Relaxed point defects in Sb2SiO5 (Cmc21)

Each is one defect in a periodic cell, named by the atoms that it adds and removes. Nearby atoms may have rearranged, and its site needn't be the most stable one. Unless it was free, the lattice is the bulk crystal's, which may come from another functional.

Sn in place of one Sb atom (O40Sb15Si8Sn, charge -1), loosely relaxed in r2SCAN:
64
Lattice="-8.1137 -2.5216 5.3381 8.1137 2.5216 5.3381 0 10.0865 0" pbc="T T T"
O -1.367 4.382 0.963
O 1.319 4.412 0.975
O -1.314 9.408 0.984
Si -0.015 3.5 1.125
Si 0.035 8.499 1.099
O 0.014 7.672 2.532
O 3.696 9.763 2.474
O -3.634 -0.368 2.58
O -0.027 2.687 2.556
O -3.612 4.688 2.605
O 3.619 4.713 2.567
O -1.366 0.681 3.623
O 1.332 0.677 3.646
O -1.353 5.721 3.68
O 1.348 5.695 3.654
Si -0.016 1.564 3.778
Si 0.008 6.599 3.794
Sb 2.601 9.131 4.032
Sb -5.504 1.512 4.201
Sb 2.622 4.032 4.189
Sb -5.537 6.578 4.196
Sb 5.517 6.572 4.203
Sb -2.674 8.989 4.199
Sb 5.529 11.613 4.203
Sb -2.567 4.076 4.262
O -4.4 7.929 5.082
O 3.615 10.424 5.145
O -3.59 0.324 5.242
O 0.003 2.39 5.208
O -4.504 2.848 5.245
O 3.627 5.371 5.238
O 0.017 7.431 5.211
O 4.518 2.849 5.265
O -3.665 5.376 5.282
O 4.47 7.88 5.253
O -6.72 6.821 6.23
O -1.358 4.379 6.295
O 1.35 4.375 6.305
O -1.342 9.397 6.336
O 1.338 9.409 6.316
Si -0.012 3.497 6.449
Si 0.007 8.507 6.463
Sn -5.481 -1.299 6.767
Sb 2.582 0.956 6.783
Sb -2.54 0.984 6.851
Sb -5.52 3.516 6.865
Sb 5.552 3.487 6.917
Sb 2.614 6.029 6.868
Sb -2.726 6.146 6.906
Sb 5.453 8.569 6.873
O 3.605 9.705 7.813
O -3.577 -0.29 7.938
O 0.007 2.667 7.877
O -3.643 4.713 7.927
O 3.617 4.678 7.906
O 0.003 7.669 7.881
O -1.317 0.671 8.981
O 1.374 0.703 8.981
O -1.371 5.703 8.979
O 1.334 5.674 8.978
Si 0.016 1.581 9.128
Si -0.01 6.573 9.123
O -0.019 2.423 10.539
O -0.028 7.384 10.549

Sn in place of one Sb atom (O40Sb15Si8Sn, charge +1), loosely relaxed in r2SCAN:
64
Lattice="-8.1137 -2.5216 5.3381 8.1137 2.5216 5.3381 0 10.0865 0" pbc="T T T"
O 1.371 4.412 0.902
O -1.34 4.474 0.906
O 1.261 9.511 1.049
Si -0.003 3.562 1.06
Si -0.046 8.546 1.107
Sn 2.724 10.842 1.849
O -3.593 -0.293 2.545
O -0.063 2.789 2.495
O -3.638 4.714 2.547
O 3.561 4.664 2.522
O -0.063 7.733 2.533
O 3.809 9.475 2.76
O 1.525 0.981 3.443
O -1.186 0.622 3.557
O -1.385 5.743 3.563
Si 0.05 1.665 3.686
O 1.32 5.763 3.651
Si -0.036 6.646 3.779
Sb -2.532 9.183 4.147
Sb -5.483 1.511 4.177
Sb -2.69 4.032 4.222
Sb 2.536 4.082 4.194
Sb 5.598 6.499 4.195
Sb -5.602 6.694 4.287
Sb 5.494 11.591 4.275
Sb 2.89 8.768 4.411
O -3.572 0.476 5.124
O 0.027 2.393 5.16
O 4.396 2.843 5.221
O -4.495 2.918 5.197
O 3.615 5.402 5.209
O -0.068 7.461 5.205
O 4.563 7.897 5.188
O -3.622 5.443 5.256
O 3.649 10.343 5.33
O -4.689 8.125 5.352
O -1.309 4.39 6.222
O 6.685 11.904 6.191
O 1.369 4.352 6.343
O -1.412 9.435 6.326
O 1.311 9.429 6.313
Si 0.006 3.466 6.425
Si -0.049 8.55 6.461
Sb -5.478 3.565 6.849
Sb 5.415 3.591 6.8
Sb -2.729 0.986 6.89
Sb 2.539 0.975 6.869
Sb -2.524 6 6.881
Sb 2.572 6.047 6.87
Sb 5.58 8.587 6.971
O -3.855 -0.428 7.836
O -0.085 2.635 7.844
O -3.496 4.538 7.848
O 3.648 4.718 7.871
O -0.028 7.707 7.88
O 3.568 9.822 8.021
O 1.4 5.75 8.936
O 1.229 0.649 8.954
O -1.467 0.699 9.021
O -1.292 5.654 8.955
Si -0.09 1.572 9.115
Si 0.024 6.607 9.114
O -0.017 2.439 10.519
O 0.014 7.439 10.542

Sn in place of one Sb atom (O40Sb15Si8Sn, charge +3), loosely relaxed in r2SCAN:
64
Lattice="-8.1137 -2.5216 5.3381 8.1137 2.5216 5.3381 0 10.0865 0" pbc="T T T"
O 1.17 4.546 0.817
O -1.267 9.415 0.892
Si -0.098 3.571 1.047
Si 0.071 8.507 1.106
O 1.442 9.38 1.068
O 3.347 4.491 2.378
O -0.01 2.811 2.499
O -0.023 7.662 2.509
O -3.507 -0.254 2.589
O -3.746 4.87 2.75
O 1.597 0.957 3.371
O -1.138 0.615 3.475
O -1.419 5.714 3.536
O 1.267 5.668 3.642
Si 0.119 1.655 3.658
Si -0.072 6.591 3.759
Sb -5.594 6.854 4.121
Sb -5.322 1.437 4.199
Sb 2.376 4.015 4.163
Sb 5.541 11.554 4.184
Sb -2.683 4.122 4.254
Sb -2.468 9.179 4.327
Sb 5.24 6.166 4.565
Sb 2.728 8.814 4.555
O -3.527 0.599 5.125
O 0.022 2.386 5.143
O -4.587 3.017 5.186
O 3.532 5.292 5.151
O -0.125 7.373 5.195
O -4.694 8.293 5.237
O 3.754 10.375 5.176
O 4.465 2.651 5.405
O 4.335 7.793 5.385
O -3.407 5.601 5.476
O 1.43 9.313 6.052
O -1.334 9.51 6.192
O 1.38 4.301 6.294
O -1.263 4.432 6.344
O 6.596 6.9 6.321
Si 0 8.58 6.331
Si 0.021 3.412 6.45
Sb 3.047 1.396 6.739
Sb -5.696 3.512 6.8
Sb 5.732 3.48 6.842
Sb -2.883 1.164 6.986
Sb 2.426 5.992 7.007
Sb 5.475 8.625 6.997
Sn -5.252 8.206 7.139
Sb -2.621 5.614 7.234
O 0.046 7.907 7.821
O -3.802 -0.441 7.862
O -0.097 2.627 7.857
O 3.649 4.748 7.906
O -3.877 6.961 7.919
O 3.636 9.95 7.87
O -3.634 4.259 8.09
O -1.423 5.964 8.745
O 1.268 5.763 8.779
O 1.146 0.63 8.943
O -1.569 0.78 9.05
Si 0.008 6.767 8.995
Si -0.133 1.58 9.122
O -0.058 2.435 10.531
O 0.048 7.458 10.484

Sn in place of one Sb atom (O40Sb15Si8Sn, atomic moments summing to 0.8 μB), loosely relaxed in r2SCAN:
64
Lattice="-8.1137 -2.5216 5.3381 8.1137 2.5216 5.3381 0 10.0865 0" pbc="T T T"
O -1.357 4.427 0.934
O -1.373 9.415 0.94
O 1.344 4.396 0.963
O 1.33 9.436 0.969
Si -0.016 3.519 1.102
Si -0.013 8.536 1.112
O -0.029 2.701 2.527
O -0.022 7.71 2.536
O -3.627 -0.324 2.584
O -3.631 4.706 2.551
O 3.599 4.71 2.551
O 3.75 9.666 2.619
O 1.438 0.757 3.535
O -1.289 0.64 3.614
O -1.372 5.729 3.613
O 1.331 5.733 3.65
Si 0.032 1.576 3.746
Si -0.021 6.624 3.785
Sb -5.497 1.516 4.187
Sb -2.626 4.057 4.207
Sb 2.589 4.072 4.194
Sb -5.553 6.633 4.234
Sb 5.54 6.554 4.192
Sb 2.759 8.967 4.217
Sb -2.636 9.085 4.21
Sb 5.491 11.614 4.212
O -3.613 0.403 5.214
O 0.02 2.385 5.187
O -4.504 2.892 5.217
O 4.464 2.863 5.249
O -3.632 5.411 5.245
O 3.61 5.411 5.229
O -0.03 7.452 5.207
O 4.486 7.936 5.197
O -4.517 8.005 5.22
O 3.627 10.418 5.242
O -1.346 4.377 6.271
O 1.348 4.373 6.314
O -1.386 9.426 6.336
O 1.314 9.436 6.305
Si -0.005 3.48 6.436
Si -0.029 8.538 6.46
Sb 2.557 0.981 6.843
Sb -2.629 1.016 6.876
Sb -5.519 3.537 6.852
Sb 5.504 3.521 6.875
Sb 2.578 6.045 6.87
Sb -2.607 6.063 6.873
Sb 5.496 8.599 6.899
Sn -5.484 -1.537 7
O -3.688 -0.332 7.907
O -0.028 2.656 7.865
O -3.592 4.665 7.892
O 3.62 4.708 7.891
O -0.013 7.701 7.88
O 3.583 9.755 7.901
O -1.394 0.693 8.99
O 1.306 0.677 8.967
O -1.346 5.701 8.971
O 1.351 5.716 8.972
Si -0.035 1.577 9.122
Si -0.001 6.606 9.123
O -0.012 2.418 10.539
O -0.014 7.432 10.548

Sn in place of one Sb atom (O40Sb15Si8Sn, charge +2, atomic moments summing to 0.8 μB), loosely relaxed in r2SCAN:
64
Lattice="-8.1137 -2.5216 5.3381 8.1137 2.5216 5.3381 0 10.0865 0" pbc="T T T"
O 1.297 4.438 0.876
Si -0.046 3.544 1.05
Si -0.011 8.543 1.103
O 1.319 9.482 1.055
Sn 2.79 10.809 1.845
O -0.056 2.786 2.498
O 3.485 4.591 2.478
O -0.048 7.71 2.515
O -3.574 -0.303 2.56
O -3.664 4.761 2.659
O 3.941 9.43 2.729
O 1.575 0.982 3.413
O -1.143 0.6 3.53
O -1.392 5.744 3.576
O 1.301 5.726 3.646
Si 0.088 1.653 3.676
Si -0.039 6.639 3.776
Sb -5.367 1.435 4.192
Sb 2.482 4.039 4.185
Sb -2.502 9.181 4.182
Sb -2.667 4.087 4.283
Sb -5.589 6.748 4.276
Sb 5.523 11.591 4.263
Sb 5.322 6.22 4.402
Sb 2.891 8.762 4.419
O -3.553 0.531 5.097
O 0.038 2.396 5.153
O 4.431 2.832 5.238
O -4.539 2.96 5.179
O 3.577 5.398 5.164
O -0.06 7.469 5.193
O 4.483 7.836 5.272
O -4.679 8.206 5.31
O 3.686 10.352 5.282
O -3.538 5.503 5.417
O 1.365 9.453 6.188
O 6.728 11.923 6.194
O 1.386 4.347 6.315
O -1.284 4.398 6.304
O 6.702 6.94 6.256
O -1.384 9.492 6.265
Si 0.03 3.445 6.44
Si -0.018 8.611 6.397
Sb 2.601 1.01 6.83
Sb -5.591 3.51 6.827
Sb 5.493 3.545 6.826
Sb -2.748 1.03 6.906
Sb 2.475 6.036 6.987
Sb 5.562 8.573 6.994
Sb -2.539 5.831 7.143
O -3.811 -0.448 7.822
O -0.047 2.62 7.847
O 0.024 7.838 7.844
O 3.649 4.71 7.869
O -3.562 4.417 8.008
O 3.566 9.824 7.975
O 1.346 5.776 8.837
O 1.217 0.622 8.936
O -1.366 5.842 8.86
O -1.475 0.708 8.993
Si 0.019 6.71 9.044
Si -0.087 1.565 9.113
O -0.019 2.408 10.526
O 0.04 7.47 10.506
